Relaxed structures from a DFT study of interstitial H in amorphous In-Ga oxide (In:Ga = 2:1)

They can include metastable forms and reference structures, such as a clean host or a free molecule. Learned potentials proposed many of the starting structures, and made any amorphous part.

A periodic cell (Ga24HIn48O108, charge +1), relaxed in HSE06:
181
Lattice="13.2815 0 0 0 13.2815 0 0 0 13.2815" pbc="T T T"
O 10.056 8.412 0.125
Ga 7.077 12.006 0.143
O 3.244 0.602 0.19
O 5.45 3.879 0.241
O 8.307 4.954 0.185
O 12.735 9.202 0.168
In 0.174 11.135 0.228
In 8.612 1.491 0.27
Ga 1.734 1.693 0.262
In 10.014 6.254 0.274
O 8.821 12.681 0.317
In 3.654 11.96 0.354
In 11.996 0.801 0.484
In 4.902 1.845 0.508
Ga 12.679 4.186 0.629
In 3.3 4.883 0.594
O 6.963 7.728 0.621
In 3.333 8.617 0.562
O 0.043 2.413 0.706
O 4.425 6.674 0.723
O 2.191 10.635 0.883
O 2.875 2.905 1.226
O 5.509 12.047 1.159
Ga 6.989 4.301 1.28
O 10.432 1.785 1.358
O 12.221 6.786 1.386
In 8.529 8.747 1.57
O 11.688 12.3 1.57
O 7.603 2.595 1.728
O 7.704 10.711 1.685
In 11.813 8.76 1.98
O 4.692 9.249 1.958
In 9.558 11.814 2.131
O 11.976 4.272 2.326
O 9.677 6.84 2.307
O 2.103 8.082 2.283
In 5.632 7.36 2.386
O 5.066 1.42 2.54
O 2.608 5.116 2.51
O 13.235 10.425 2.541
O 6.659 5.462 2.661
O 10.11 9.764 2.703
In 5.813 10.784 2.792
In 2.028 10.077 2.919
In 10.727 2.817 3.114
O 8.778 0.169 3.188
In 6.999 1.212 3.194
Ga 2.755 3.299 3.166
Ga 12.386 11.9 3.304
O 2.327 1.343 3.449
In 11.474 5.982 3.357
Ga 2.614 6.71 3.393
O 7.288 8.219 3.398
O 3.584 11.445 3.62
In 3.997 0.175 3.791
In 8.303 6.271 3.758
O 9.634 4.55 3.917
O 4.362 6.914 4.001
O 11.938 7.969 3.996
O 6.191 12.641 4.01
O 12.287 1.726 4.099
O 10.753 11.781 4.193
O 1.271 3.426 4.314
O 4.251 3.697 4.298
O 0.412 12.585 4.387
Ga 0.832 1.507 4.486
O 1.371 6.522 4.739
O 5.819 10.108 4.784
O 6.953 2.417 4.888
In 10.592 9.502 4.872
O 1.915 9.717 4.955
In 9.586 0.037 5.052
O 9.992 2.115 5.141
In 5.116 5.436 5.244
Ga 7.364 8.928 5.171
Ga 0.829 4.84 5.349
O 12.274 5.202 5.263
O 9.065 7.814 5.276
Ga 5.176 2.538 5.397
In 8.525 3.662 5.515
O 7.246 5.464 5.497
In 0.296 8.185 5.505
O 8.211 10.618 5.522
Ga 6.694 11.776 5.549
O 12.664 10.081 5.587
Ga 0.818 11.197 5.598
O 4.475 0.904 5.7
In 3.794 10.636 5.66
Ga 11.837 1.937 5.913
H 11.855 12.766 6.202
O 0.407 1.468 6.325
O 11.239 0.16 6.518
O 2.191 11.904 6.602
O 8.184 12.888 6.569
O 3.838 6.022 6.79
O 11.931 7.544 6.839
O 6.825 8.204 6.805
O 5.098 3.662 6.86
O 9.761 5.061 6.947
Ga 11.491 5.713 6.852
O 10.351 10.051 6.908
O 5.362 11.712 6.868
O 4.15 9.144 6.96
O 1.295 4.442 7.087
In 8.309 6.718 7.085
O 11.657 3.169 7.295
O 1.438 7.888 7.325
Ga 8.919 11.118 7.311
Ga 3.249 7.649 7.383
O 8.341 2.859 7.547
In 4.711 0.226 7.737
In 1.259 0.162 7.782
In 3.266 4.316 7.898
Ga 11.005 8.742 7.965
O 2.958 1.279 8.126
In 5.874 9.603 8.081
Ga 9.994 3.483 8.166
O 13.026 11.976 8.171
In 8.325 0.772 8.409
In 0.118 3.362 8.516
In 6.505 3.607 8.483
O 9.627 7.647 8.52
O 7.66 10.589 8.52
O 6.244 1.421 8.551
O 7.265 5.627 8.568
O 12.233 5.556 8.579
O 9.734 12.188 8.725
In 11.492 13.274 8.725
In 0.17 7.237 8.802
O 10.222 1.641 9.027
O 3.966 7.511 9.119
O 13.211 1.234 9.241
O 12.379 9.032 9.173
O 2.078 3.448 9.434
O 4.76 4.535 9.421
In 5.688 6.511 9.536
O 4.87 10.446 9.639
In 0.287 10.733 9.728
O 9.962 4.159 9.88
O 4.372 13.123 9.922
O 2.168 9.996 9.98
O 6.656 8.383 10.086
In 2.988 1.533 10.211
O 1.447 6.46 10.193
O 7.855 0.03 10.3
In 8.645 7.956 10.312
In 8.418 11.349 10.338
Ga 3.381 11.493 10.279
O 1.685 12.691 10.283
O 12.699 3.809 10.535
O 6.796 3.284 10.624
In 11.365 5.553 10.653
In 2.774 8.085 10.669
O 9.636 9.721 10.74
In 6.156 1.049 10.794
In 10.965 2.492 10.906
In 1.455 4.511 11.139
Ga 0.405 0.534 11.174
Ga 5.071 4.08 11.339
Ga 5.544 9.911 11.261
O 4.527 2.239 11.446
In 8.325 4.424 11.445
O 9.379 6.33 11.352
O 12.175 7.32 11.38
O 6.138 5.773 11.487
O 12.547 10.978 11.511
O 11.874 0.786 11.625
O 1.528 1.987 11.67
O 3.398 4.817 11.848
In 11.328 9.229 11.824
O 6.994 10.89 11.905
O 4.036 10.98 11.94
O 9.231 2.557 11.959
O 4.675 8.403 11.98
O 1.95 8.001 12.524
Ga 5.772 7.056 12.725
O 11.316 4.774 12.751
O 6.553 0.715 12.887
In 0.189 7.131 13.041
O 0.877 5.089 13.132
O 0.6 13.164 13.131

A periodic cell (Ga24HIn48O108, charge -1), relaxed in r2SCAN:
181
Lattice="13.2815 0 0 0 13.2815 0 0 0 13.2815" pbc="T T T"
Ga 7.092 11.986 0.143
O 3.259 0.591 0.187
Ga 1.71 1.646 0.25
O 8.271 4.903 0.175
In 9.968 6.238 0.214
O 12.645 9.24 0.164
In 0.115 11.198 0.207
In 8.611 1.481 0.254
O 5.41 3.879 0.263
O 8.814 12.685 0.282
In 11.968 0.735 0.436
In 3.648 11.932 0.376
In 4.913 1.828 0.501
Ga 12.682 4.137 0.623
In 3.262 4.871 0.59
O 6.905 7.706 0.596
In 3.255 8.647 0.613
O 0.013 2.375 0.708
O 4.359 6.683 0.727
O 2.148 10.647 0.936
O 11.612 12.091 1.076
O 2.832 2.889 1.234
O 5.525 12.055 1.173
O 10.443 1.78 1.339
Ga 6.957 4.282 1.284
O 12.16 6.875 1.405
In 8.548 8.745 1.426
O 7.734 10.698 1.64
O 7.598 2.58 1.72
O 4.681 9.256 1.962
In 9.725 11.787 2.042
In 11.992 8.861 2.109
O 9.6 6.906 2.191
O 12.03 4.29 2.335
In 5.61 7.356 2.371
O 2.038 8.146 2.36
O 5.095 1.425 2.546
O 2.574 5.138 2.514
O 10.126 9.69 2.602
O 6.62 5.444 2.67
O 13.252 10.553 2.661
In 5.869 10.754 2.783
In 2.016 10.154 3.05
In 10.796 2.806 3.089
O 8.841 0.102 3.157
In 7.058 1.151 3.174
Ga 2.723 3.298 3.15
In 11.434 6.002 3.337
Ga 2.596 6.732 3.406
O 7.267 8.228 3.385
O 2.301 1.313 3.453
O 3.632 11.429 3.628
In 8.284 6.306 3.718
In 4.001 0.166 3.756
O 9.671 4.668 3.859
O 4.347 6.934 4.011
O 6.226 12.607 3.986
O 12.332 1.65 4.102
O 11.918 7.957 4.057
Ga 12.583 11.526 4.121
O 10.763 11.716 4.115
O 1.258 3.43 4.302
O 4.232 3.69 4.259
Ga 0.856 1.491 4.562
O 1.347 6.548 4.735
O 6.977 2.433 4.819
O 5.84 10.093 4.797
In 10.453 9.44 4.89
O 0.617 12.496 4.917
In 9.706 0.047 5.018
O 9.978 2.212 4.983
O 1.922 9.764 5.112
O 12.272 5.225 5.247
In 5.124 5.427 5.233
Ga 7.328 8.887 5.172
Ga 5.204 2.527 5.323
Ga 0.825 4.855 5.334
O 9.049 7.783 5.287
O 12.607 10.144 5.442
In 8.537 3.712 5.451
O 7.253 5.492 5.487
O 8.28 10.534 5.481
Ga 6.784 11.774 5.524
O 4.511 0.893 5.647
In 0.298 8.222 5.564
In 3.829 10.67 5.693
Ga 11.819 1.925 5.912
Ga 0.902 11.123 6.318
O 0.444 1.663 6.393
O 11.131 0.319 6.479
O 8.187 12.842 6.485
O 5.135 3.653 6.787
Ga 11.499 5.707 6.845
O 3.875 5.981 6.814
O 6.819 8.181 6.832
O 9.749 5.097 6.934
O 11.91 7.568 6.909
O 5.474 11.672 6.869
O 2.584 12.097 6.877
O 4.141 9.121 6.968
O 10.374 10.001 6.958
O 1.304 4.473 7.066
O 11.63 3.251 7.233
In 8.329 6.728 7.171
O 1.446 7.71 7.332
Ga 8.956 11.108 7.296
Ga 3.271 7.601 7.402
O 8.334 2.849 7.466
H 1.018 10.046 7.541
In 4.632 0.171 7.664
In 1.357 0.362 7.78
In 3.269 4.194 7.854
In 5.881 9.671 8.019
O 13.15 12.081 7.989
O 3.077 1.551 8.085
Ga 9.976 3.462 8.121
Ga 10.924 8.706 8.096
In 8.331 0.752 8.325
In 6.492 3.559 8.437
In 11.513 0.027 8.48
O 6.24 1.376 8.48
In 0.09 3.406 8.475
O 7.691 10.575 8.507
O 12.241 5.53 8.577
O 7.257 5.571 8.57
O 9.574 7.625 8.708
O 9.744 12.217 8.661
In 0.152 7.232 8.852
O 10.211 1.646 8.973
O 3.997 7.519 9.147
O 13.191 1.28 9.212
O 12.351 9.039 9.253
O 2.025 3.48 9.437
O 4.75 4.499 9.393
In 5.726 6.516 9.537
In 0.399 10.742 9.521
O 4.945 10.437 9.648
O 9.936 4.119 9.835
O 4.378 13.132 9.855
O 2.245 10.023 10.046
In 2.984 1.563 10.206
O 1.437 6.466 10.25
O 1.741 12.813 10.184
O 7.885 0.064 10.269
O 6.715 8.351 10.326
In 8.453 11.392 10.315
Ga 3.458 11.496 10.266
O 12.668 3.798 10.543
O 6.768 3.233 10.593
In 11.33 5.515 10.628
O 9.789 9.842 10.553
In 6.148 1.03 10.747
In 8.732 8.045 10.688
In 2.78 8.076 10.711
In 10.957 2.432 10.834
Ga 0.401 0.548 11.123
In 1.417 4.48 11.161
Ga 5.033 4.067 11.299
O 9.368 6.188 11.334
O 12.157 7.298 11.347
Ga 5.612 9.851 11.262
In 8.292 4.362 11.415
O 12.741 10.997 11.379
O 4.516 2.228 11.457
O 6.094 5.732 11.493
O 11.879 0.757 11.583
O 1.514 2.039 11.668
In 11.455 9.309 11.664
O 3.379 4.822 11.833
O 9.243 2.532 11.935
O 7.058 10.861 11.904
O 4.135 11.033 11.937
O 4.603 8.418 12.006
O 1.88 8.027 12.557
Ga 5.699 7.044 12.703
O 11.341 4.79 12.772
O 6.546 0.71 12.852
O 9.733 8.355 12.929
In 0.125 7.116 13.037
O 0.67 13.206 13.071
O 0.878 5.086 13.168

A periodic cell (Ga24HIn48O108, charge -1), relaxed in HSE06:
181
Lattice="13.2815 0 0 0 13.2815 0 0 0 13.2815" pbc="T T T"
O 10.072 8.486 0.139
O 3.247 0.643 0.228
Ga 1.705 1.693 0.246
O 5.44 3.885 0.226
O 8.324 4.946 0.171
In 10.034 6.298 0.24
O 12.786 9.191 0.188
Ga 7.086 11.996 0.171
In 8.618 1.486 0.259
In 0.097 11.181 0.259
O 8.788 12.704 0.315
In 11.967 0.704 0.406
In 3.601 11.991 0.399
In 4.929 1.842 0.502
Ga 12.652 4.149 0.569
In 3.298 4.911 0.571
O 6.993 7.716 0.588
O 13.273 2.374 0.66
O 4.414 6.712 0.704
In 3.282 8.676 0.668
O 2.173 10.659 0.965
O 11.545 12.052 0.959
O 5.493 12.035 1.149
O 2.837 2.941 1.231
Ga 6.995 4.295 1.246
O 12.138 6.772 1.294
O 10.448 1.701 1.374
In 8.535 8.774 1.58
O 7.57 2.578 1.691
O 7.736 10.728 1.682
O 4.786 9.246 1.917
In 11.806 8.779 1.966
In 9.726 11.848 2.084
O 12.012 4.237 2.288
O 9.632 6.867 2.256
In 5.653 7.35 2.356
O 2.126 8.19 2.41
O 5.067 1.402 2.541
O 2.658 5.181 2.498
O 6.65 5.446 2.628
O 13.213 10.549 2.585
O 10.113 9.724 2.802
In 5.844 10.79 2.793
In 10.812 2.764 3.093
Ga 2.798 3.344 3.136
In 1.944 10.197 3.07
O 8.745 0.105 3.206
In 7.016 1.168 3.177
In 11.451 5.926 3.299
Ga 2.659 6.757 3.418
O 7.291 8.201 3.4
O 2.326 1.37 3.5
In 8.295 6.247 3.715
O 3.593 11.438 3.659
In 3.983 0.168 3.805
O 9.677 4.607 3.862
O 11.982 7.844 3.907
O 10.853 12.034 3.942
O 4.412 6.925 4.013
O 6.171 12.616 4.017
Ga 12.554 11.478 4.076
O 12.392 1.76 4.152
O 1.352 3.531 4.314
O 4.289 3.703 4.268
Ga 0.905 1.693 4.589
O 1.408 6.559 4.74
O 6.98 2.42 4.837
O 5.811 10.082 4.775
In 10.524 9.197 4.897
O 0.618 12.344 4.936
In 9.693 0.064 5.038
O 10.002 2.187 4.986
O 1.933 9.721 5.111
O 12.3 5.189 5.242
Ga 7.31 8.903 5.169
In 5.135 5.429 5.252
O 9.036 7.713 5.274
O 12.487 10.026 5.284
Ga 5.219 2.531 5.357
Ga 0.853 4.909 5.372
In 8.562 3.662 5.46
O 7.253 5.434 5.463
In 0.304 8.205 5.483
O 8.219 10.546 5.516
Ga 6.762 11.779 5.545
O 4.5 0.913 5.68
In 3.867 10.634 5.717
Ga 11.834 1.909 5.945
Ga 0.969 11.076 6.271
O 0.475 1.644 6.41
O 11.109 0.338 6.537
O 8.203 12.843 6.52
O 11.859 7.557 6.717
O 5.137 3.647 6.82
Ga 11.484 5.692 6.809
O 3.893 5.98 6.828
O 6.813 8.155 6.792
O 9.747 5.052 6.913
O 10.351 9.988 6.901
O 5.463 11.681 6.879
O 2.575 12.035 6.913
O 4.169 9.106 7.018
O 1.319 4.476 7.091
In 8.28 6.661 7.084
O 11.646 3.241 7.27
O 1.433 7.695 7.285
Ga 8.949 11.097 7.29
Ga 3.255 7.601 7.398
H 0.813 10.003 7.425
O 8.355 2.829 7.491
In 4.651 0.171 7.69
In 1.346 0.299 7.797
In 3.288 4.195 7.864
Ga 10.98 8.673 7.958
O 3.054 1.501 8.097
In 5.91 9.562 8.134
O 13.114 12.075 8.133
Ga 9.986 3.462 8.151
In 8.351 0.738 8.353
In 11.501 0.039 8.531
O 6.261 1.382 8.51
In 0.119 3.367 8.474
In 6.516 3.544 8.464
O 7.237 5.561 8.54
O 9.611 7.582 8.515
O 7.706 10.544 8.523
O 12.203 5.614 8.551
O 9.756 12.177 8.697
In 0.204 7.211 8.826
O 10.214 1.662 9.035
O 12.353 8.964 9.149
O 13.223 1.291 9.212
O 3.892 7.441 9.165
O 2.048 3.496 9.436
O 4.761 4.462 9.406
In 5.65 6.454 9.493
In 0.264 10.682 9.594
O 4.855 10.461 9.65
O 9.935 4.179 9.856
O 4.388 13.147 9.858
O 6.639 8.305 9.956
O 2.154 10.028 10.023
In 3.009 1.581 10.201
Ga 3.346 11.553 10.228
O 1.766 12.837 10.206
O 7.871 0.025 10.268
O 1.378 6.517 10.328
In 8.619 7.96 10.288
In 8.448 11.357 10.324
O 12.677 3.842 10.493
O 6.807 3.282 10.626
In 11.339 5.57 10.62
In 2.78 8.129 10.727
O 9.627 9.709 10.735
In 6.162 1.03 10.757
In 10.975 2.495 10.874
Ga 0.423 0.581 11.124
In 1.435 4.502 11.146
Ga 5.077 4.075 11.339
Ga 5.462 10.053 11.324
O 4.545 2.231 11.445
In 8.344 4.412 11.439
O 9.355 6.346 11.352
O 12.101 7.334 11.397
O 12.614 10.922 11.425
O 6.088 5.799 11.478
O 11.901 0.803 11.566
O 1.538 2.052 11.661
O 3.392 4.805 11.833
In 11.335 9.283 11.844
O 6.99 10.91 11.901
O 3.989 11.116 11.925
O 9.255 2.553 11.957
O 4.674 8.496 11.992
O 1.987 7.963 12.597
O 11.286 4.749 12.707
Ga 5.75 7.117 12.699
O 6.536 0.72 12.855
In 0.172 7.128 12.993
O 0.856 5.08 13.127
O 0.666 13.185 13.06

A periodic cell (Ga24HIn48O108, charge -1), relaxed in r2SCAN:
181
Lattice="13.2815 0 0 0 13.2815 0 0 0 13.2815" pbc="T T T"
O 0.556 13.272 0.007
O 5.671 3.866 0.125
O 10.195 8.493 0.109
O 12.882 9.172 0.08
Ga 7.005 11.999 0.099
O 8.368 5.039 0.211
In 0.154 11.204 0.229
In 8.569 1.494 0.316
In 10.098 6.287 0.284
In 3.392 8.816 0.341
O 8.776 12.665 0.294
O 3.212 0.642 0.41
Ga 1.728 1.761 0.433
In 4.874 1.945 0.534
In 11.978 0.862 0.62
In 3.012 5.177 0.553
O 7.034 7.793 0.59
Ga 12.634 4.184 0.681
O 4.597 6.541 0.761
O 2.195 10.717 0.755
O 5.303 11.909 0.848
O 0.052 2.457 0.931
O 2.924 3.084 1.204
Ga 7.059 4.334 1.3
O 12.171 6.757 1.315
O 10.383 1.845 1.392
In 8.541 8.799 1.547
O 11.591 12.309 1.563
O 7.6 10.761 1.664
O 7.716 2.676 1.853
In 11.775 8.789 1.871
O 4.639 9.224 1.919
O 2.094 8.139 2.201
In 9.48 11.84 2.154
O 11.887 4.332 2.348
O 9.674 6.921 2.289
In 5.602 7.381 2.395
O 13.207 10.469 2.437
O 2.52 5.244 2.547
O 5.088 1.489 2.557
O 6.667 5.482 2.677
O 10.068 9.791 2.665
In 5.645 10.876 2.672
In 2.033 10.133 2.795
In 10.639 2.875 3.152
Ga 2.761 3.431 3.157
O 8.772 0.19 3.267
In 7.011 1.282 3.276
Ga 12.342 11.918 3.272
O 2.29 1.46 3.405
In 11.441 6.035 3.423
Ga 2.598 6.855 3.412
O 7.266 8.25 3.363
O 3.569 11.494 3.545
In 8.287 6.331 3.747
In 3.941 0.247 3.77
O 11.963 8.027 3.893
O 6.136 12.667 3.94
O 9.644 4.682 3.97
O 4.351 6.983 4.042
O 12.269 1.81 4.135
O 10.726 11.742 4.164
O 1.264 3.537 4.319
O 4.227 3.732 4.326
O 0.429 12.626 4.259
Ga 0.807 1.655 4.478
O 5.751 10.126 4.704
O 1.401 6.6 4.794
O 1.885 9.704 4.841
In 10.597 9.501 4.873
O 6.891 2.482 4.969
In 9.693 0.044 5.117
O 9.924 2.21 5.078
Ga 7.306 8.958 5.114
O 9.035 7.863 5.248
O 12.311 5.31 5.324
In 5.079 5.47 5.287
Ga 0.857 4.922 5.417
Ga 5.102 2.548 5.48
In 8.499 3.733 5.544
O 7.224 5.521 5.516
In 0.269 8.214 5.538
O 12.641 10.11 5.534
O 8.152 10.616 5.493
Ga 0.779 11.219 5.453
Ga 6.679 11.812 5.476
In 3.762 10.603 5.564
O 4.437 0.888 5.741
Ga 11.773 1.955 5.953
O 0.448 1.586 6.374
O 2.196 11.89 6.405
O 8.136 12.888 6.533
O 11.148 0.342 6.567
O 11.736 7.701 6.644
O 3.731 6.069 6.774
O 6.761 8.208 6.751
O 5.38 11.653 6.845
O 5.042 3.731 6.903
Ga 11.518 5.856 6.912
O 10.316 10.119 6.898
O 9.799 5.132 6.968
O 4.021 9.185 6.999
O 1.301 4.439 7.139
In 8.334 6.774 7.059
O 11.706 3.267 7.305
Ga 8.864 11.153 7.289
O 1.333 7.911 7.414
O 8.405 2.901 7.549
Ga 3.155 7.671 7.453
In 1.256 0.064 7.602
In 4.815 0.106 7.887
Ga 10.988 8.793 7.947
In 5.849 9.666 7.96
In 3.222 4.479 8.065
O 13.088 11.909 8.12
Ga 10.042 3.541 8.169
O 2.959 0.901 8.262
In 8.403 0.801 8.384
O 6.346 1.439 8.437
In 0.232 3.128 8.427
In 6.514 3.595 8.459
O 7.345 5.605 8.531
O 9.563 7.758 8.513
O 7.601 10.649 8.53
O 12.171 5.915 8.645
In 11.519 13.218 8.569
O 9.709 12.199 8.702
O 10.304 1.664 9.035
O 4.015 7.408 9.127
In 0.325 7.395 9.198
O 12.249 9.111 9.262
O 0.03 1.051 9.351
O 2.178 3.187 9.414
O 4.807 4.587 9.484
In 5.825 6.543 9.489
O 4.727 10.218 9.593
In 0.403 10.631 9.666
O 9.917 4.198 9.894
O 1.556 5.872 9.936
O 6.723 8.422 10.081
Ga 2.953 10.253 10.108
O 4.702 13.254 10.097
In 3.12 1.423 10.304
O 1.807 8.73 10.276
In 8.415 11.413 10.348
O 7.998 0.133 10.359
O 12.66 3.702 10.374
In 8.717 8.027 10.373
H 2.032 12.283 10.378
O 6.821 3.261 10.591
In 11.417 5.537 10.605
O 9.665 9.808 10.805
In 6.269 1.136 10.857
In 10.878 2.491 10.917
In 3.008 7.025 10.912
O 1.97 12.977 11.071
In 1.39 4.171 11.166
Ga 5.573 9.708 11.173
Ga 0.337 0.703 11.302
O 12.418 7.291 11.28
Ga 5.15 4.097 11.419
O 6.335 5.745 11.446
O 9.493 6.398 11.38
In 8.32 4.484 11.46
O 12.65 11.057 11.47
O 4.509 2.319 11.593
In 11.469 9.256 11.705
O 11.84 0.895 11.778
O 1.515 2.126 11.832
O 3.443 4.972 11.791
O 6.886 10.89 11.815
O 4.782 8.136 11.917
O 3.75 10.405 11.893
O 9.158 2.598 12.004
O 11.347 4.727 12.697
Ga 5.914 6.915 12.787
O 2.245 7.3 12.84
O 6.56 0.756 12.971
In 3.515 12.07 13.049
O 0.844 4.988 13.118
In 0.242 7.116 13.085

A periodic cell (Ga24HIn48O108, charge -1), relaxed in HSE06:
181
Lattice="13.2815 0 0 0 13.2815 0 0 0 13.2815" pbc="T T T"
O 0.548 13.258 0.003
O 5.676 3.844 0.121
O 10.175 8.479 0.118
O 12.861 9.175 0.087
Ga 7.005 12.001 0.098
O 8.389 4.997 0.203
In 0.152 11.196 0.215
In 8.585 1.492 0.312
In 10.078 6.289 0.279
O 8.762 12.675 0.319
O 3.213 0.653 0.372
Ga 1.73 1.773 0.418
In 3.385 8.805 0.389
In 4.887 1.932 0.524
In 11.984 0.859 0.614
In 3.003 5.182 0.55
O 7.076 7.731 0.584
Ga 12.638 4.195 0.682
O 4.601 6.524 0.762
O 2.189 10.715 0.782
O 0.046 2.458 0.909
O 5.322 11.932 0.887
O 2.921 3.089 1.21
Ga 7.067 4.316 1.287
O 12.189 6.77 1.321
O 10.395 1.835 1.411
In 8.532 8.793 1.553
O 11.575 12.323 1.572
O 7.609 10.749 1.662
O 7.692 2.641 1.827
In 11.763 8.778 1.87
O 4.745 9.209 1.852
O 2.176 8.191 2.247
In 9.475 11.832 2.159
O 9.686 6.904 2.29
O 11.906 4.339 2.354
In 5.629 7.354 2.381
O 13.183 10.458 2.421
O 5.089 1.456 2.542
O 2.545 5.263 2.544
O 6.705 5.472 2.66
O 10.067 9.783 2.661
In 5.655 10.86 2.682
In 1.983 10.17 2.824
In 10.675 2.879 3.154
Ga 2.792 3.451 3.156
O 8.752 0.158 3.282
In 7.008 1.26 3.262
Ga 12.325 11.903 3.266
O 2.312 1.483 3.445
In 11.454 6.038 3.417
Ga 2.629 6.865 3.424
O 7.271 8.237 3.368
O 3.557 11.492 3.555
In 8.303 6.325 3.746
In 3.943 0.241 3.773
O 11.957 8.023 3.894
O 6.128 12.653 3.943
O 9.659 4.676 3.972
O 4.387 6.964 4.032
O 12.307 1.856 4.15
O 10.716 11.731 4.166
O 0.423 12.575 4.242
O 1.313 3.584 4.34
O 4.266 3.743 4.314
Ga 0.838 1.734 4.503
O 5.729 10.119 4.707
O 1.42 6.625 4.796
O 6.912 2.477 4.937
In 10.605 9.485 4.871
O 1.873 9.713 4.857
In 9.691 0.039 5.112
O 9.94 2.2 5.056
Ga 7.296 8.95 5.118
O 9.025 7.857 5.249
O 12.333 5.335 5.335
In 5.099 5.472 5.291
Ga 0.876 4.956 5.439
Ga 5.132 2.552 5.457
In 8.512 3.722 5.525
O 7.234 5.51 5.503
O 8.117 10.611 5.508
Ga 0.761 11.216 5.468
Ga 6.656 11.8 5.478
In 0.27 8.21 5.556
O 12.638 10.089 5.556
In 3.742 10.595 5.579
O 4.458 0.899 5.724
Ga 11.784 1.953 5.954
O 0.459 1.587 6.372
O 2.174 11.882 6.426
O 11.154 0.339 6.546
O 8.148 12.882 6.531
O 11.736 7.701 6.646
O 3.747 6.051 6.771
O 6.759 8.216 6.76
O 5.36 11.663 6.847
O 5.06 3.716 6.893
Ga 11.517 5.866 6.916
O 10.294 10.105 6.881
O 9.804 5.141 6.968
O 4.017 9.167 7.002
In 8.326 6.775 7.055
O 1.322 4.437 7.151
O 11.709 3.258 7.309
Ga 8.851 11.145 7.284
O 1.338 7.867 7.42
O 8.413 2.911 7.528
Ga 3.161 7.646 7.468
In 1.257 0.077 7.607
In 4.814 0.143 7.862
Ga 10.982 8.796 7.937
In 3.265 4.43 8.029
In 5.831 9.678 7.957
O 2.956 0.931 8.239
Ga 10.041 3.551 8.156
O 13.091 11.943 8.156
In 8.397 0.794 8.369
O 6.364 1.451 8.401
In 0.229 3.152 8.44
In 6.531 3.597 8.457
O 7.316 5.614 8.508
O 9.55 7.769 8.504
O 7.587 10.64 8.526
In 11.504 13.219 8.542
O 12.162 5.927 8.653
O 9.707 12.185 8.695
O 10.286 1.647 9.015
O 3.989 7.335 9.145
In 0.311 7.415 9.201
O 12.261 9.122 9.227
O 0.004 1.092 9.329
O 2.179 3.218 9.417
O 4.818 4.556 9.474
In 5.815 6.527 9.507
O 4.706 10.175 9.604
In 0.386 10.641 9.685
O 9.926 4.185 9.889
O 4.71 0.013 10.041
O 1.457 5.923 10.064
O 6.719 8.394 10.115
Ga 2.937 10.267 10.145
O 7.974 0.112 10.325
In 3.128 1.44 10.283
O 1.814 8.733 10.28
In 8.398 11.399 10.332
O 12.649 3.704 10.38
In 8.713 8.013 10.363
H 1.995 12.317 10.352
O 6.837 3.258 10.586
In 11.414 5.536 10.608
In 6.271 1.136 10.845
O 9.638 9.796 10.817
In 10.875 2.469 10.878
In 2.981 7.039 10.94
O 1.946 13.033 11.012
In 1.384 4.177 11.177
Ga 5.562 9.705 11.185
Ga 0.334 0.744 11.275
O 12.354 7.32 11.288
Ga 5.146 4.095 11.419
O 9.472 6.381 11.364
In 8.332 4.46 11.463
O 6.314 5.736 11.452
O 12.621 11.033 11.48
O 4.513 2.318 11.577
In 11.431 9.262 11.736
O 11.85 0.913 11.778
O 1.512 2.146 11.829
O 3.439 4.981 11.794
O 6.876 10.896 11.814
O 4.763 8.15 11.942
O 3.753 10.44 11.913
O 9.189 2.584 12.005
O 11.359 4.774 12.709
Ga 5.902 6.923 12.783
O 6.562 0.751 12.944
O 2.222 7.321 12.871
O 0.845 4.996 13.127
In 0.213 7.114 13.051
In 3.531 12.053 13.128
